Relaxed structures: Zr3Ni4Ge4

In Zr3Ni4Ge4, a fraction x of the Ge atoms was replaced by Si. Every composition used one cell of 11 atoms with 4 of these sites, and the atoms and the lattice relaxed.

Zr3Ni4Ge4 (Immm), relaxed in SG4 (VASP):
{"group": "Immm", "cell": {"a": 3.897, "b": 6.463, "c": 12.868}, "sites": [["Ge", "4h", 0, 0.1993, 0.5], ["Ge", "4i", 0, 0, 0.2137], ["Ni", "8l", 0, 0.3013, 0.3232], ["Zr", "2a", 0, 0, 0], ["Zr", "4j", 0, 0.5, 0.1275]]}

Zr3Ni4SiGe3 (Imm2), relaxed in PBEsol (VASP):
{"group": "Imm2", "cell": {"a": 3.888, "b": 12.812, "c": 6.427}, "sites": [["Ge", "2b", 0, 0.5, 0.8024], ["Ge", "4d", 0, 0.2141, 0.0017], ["Ni", "4d", 0, 0.3227, 0.6993], ["Ni", "4d", 0, 0.3286, 0.3016], ["Si", "2b", 0, 0.5, 0.1955], ["Zr", "2a", 0, 0, 0.9941], ["Zr", "4d", 0, 0.1266, 0.5014]]}

Zr3Ni4SiGe3 (Imm2), relaxed in SG4 (VASP):
{"group": "Imm2", "cell": {"a": 3.889, "b": 12.816, "c": 6.427}, "sites": [["Ge", "2b", 0, 0.5, 0.1974], ["Ge", "4d", 0, 0.2142, 0.9983], ["Ni", "4d", 0, 0.3228, 0.3008], ["Ni", "4d", 0, 0.3286, 0.6982], ["Si", "2b", 0, 0.5, 0.8048], ["Zr", "2a", 0, 0, 0.0059], ["Zr", "4d", 0, 0.1265, 0.4986]]}

Zr3Ni4Si2Ge2 (Cm), relaxed in PBEsol (VASP):
{"group": "Cm", "cell": {"a": 14.257, "b": 3.866, "c": 6.404, "beta": 116.61}, "sites": [["Ge", "2a", 0.2869, 0.5, 0.7855], ["Ge", "2a", 0.4999, 0, 0.6981], ["Ni", "2a", 0.1735, 0.5, 0.3677], ["Ni", "2a", 0.1787, 0.5, 0.9843], ["Ni", "2a", 0.3193, 0, 0.6144], ["Ni", "2a", 0.3255, 0, 0.0285], ["Si", "2a", 0.0002, 0.5, 0.3042], ["Si", "2a", 0.2145, 0, 0.2125], ["Zr", "2a", 0.0022, 0, 0.008], ["Zr", "2a", 0.1265, 0, 0.6253], ["Zr", "2a", 0.3727, 0.5, 0.3716]]}

Zr3Ni4Si2Ge2 (Cm), relaxed in SG4 (VASP):
{"group": "Cm", "cell": {"a": 14.26, "b": 3.866, "c": 6.404, "beta": 116.61}, "sites": [["Ge", "2a", 0.0001, 0.5, 0.3022], ["Ge", "2a", 0.2132, 0, 0.2146], ["Ni", "2a", 0.1744, 0.5, 0.9718], ["Ni", "2a", 0.1805, 0.5, 0.3851], ["Ni", "2a", 0.3214, 0, 0.0158], ["Ni", "2a", 0.3265, 0, 0.6324], ["Si", "2a", 0.2854, 0.5, 0.7874], ["Si", "2a", 0.4998, 0, 0.6955], ["Zr", "2a", 0.1273, 0, 0.6285], ["Zr", "2a", 0.3736, 0.5, 0.3748], ["Zr", "2a", 0.4978, 0.5, 0.992]]}

Zr3Ni4Si3Ge (Imm2), relaxed in PBEsol (VASP):
{"group": "Imm2", "cell": {"a": 3.846, "b": 12.696, "c": 6.367}, "sites": [["Ge", "2b", 0, 0.5, 0.8015], ["Ni", "4d", 0, 0.3187, 0.699], ["Ni", "4d", 0, 0.3241, 0.3021], ["Si", "2b", 0, 0.5, 0.1966], ["Si", "4d", 0, 0.2139, 0.0016], ["Zr", "2a", 0, 0, 0.9945], ["Zr", "4d", 0, 0.1273, 0.501]]}

Zr3Ni4Si3Ge (Imm2), relaxed in SG4 (VASP):
{"group": "Imm2", "cell": {"a": 3.846, "b": 12.699, "c": 6.368}, "sites": [["Ge", "2b", 0, 0.5, 0.8017], ["Ni", "4d", 0, 0.3189, 0.6988], ["Ni", "4d", 0, 0.3242, 0.3022], ["Si", "2b", 0, 0.5, 0.1963], ["Si", "4d", 0, 0.214, 0.0016], ["Zr", "2a", 0, 0, 0.9946], ["Zr", "4d", 0, 0.1272, 0.5011]]}

Zr3Ni4Si4 (Immm), relaxed in PBEsol (VASP):
{"group": "Immm", "cell": {"a": 3.839, "b": 6.334, "c": 12.634}, "sites": [["Ni", "8l", 0, 0.3014, 0.3235], ["Si", "4h", 0, 0.1945, 0.5], ["Si", "4i", 0, 0, 0.2141], ["Zr", "2a", 0, 0, 0], ["Zr", "4j", 0, 0.5, 0.1264]]}

Zr3Ni4Si4 (Immm), relaxed in SG4 (VASP):
{"group": "Immm", "cell": {"a": 3.838, "b": 6.335, "c": 12.636}, "sites": [["Ni", "8l", 0, 0.3015, 0.3236], ["Si", "4h", 0, 0.1942, 0.5], ["Si", "4i", 0, 0, 0.2142], ["Zr", "2a", 0, 0, 0], ["Zr", "4j", 0, 0.5, 0.1264]]}
